Relaxed structures: Pt3Sn with Cu on 7 of 15 Pt sites

The cell and atoms relaxed within their starting symmetry. The learned potential PET-MAD chose the sites of any additives.

The crystal (Cu7Pt8Sn5), relaxed in r2SCAN:
{"group": "C2", "cell": {"a": 16.588, "b": 5.614, "c": 6.811, "beta": 105.33}, "sites": [["Cu", "2a", 0, 0.3045, 0], ["Cu", "4c", 0.0991, 0.7949, 0.3979], ["Cu", "4c", 0.15, 0.5478, 0.1019], ["Cu", "4c", 0.2018, 0.3005, 0.8091], ["Pt", "4c", 0.0515, 0.555, 0.7132], ["Pt", "4c", 0.0525, 0.0563, 0.6998], ["Pt", "4c", 0.1504, 0.0464, 0.1048], ["Pt", "4c", 0.2489, 0.5461, 0.4868], ["Sn", "2a", 0, 0.8073, 0], ["Sn", "4c", 0.0996, 0.3016, 0.4011], ["Sn", "4c", 0.2003, 0.7956, 0.8015]]}
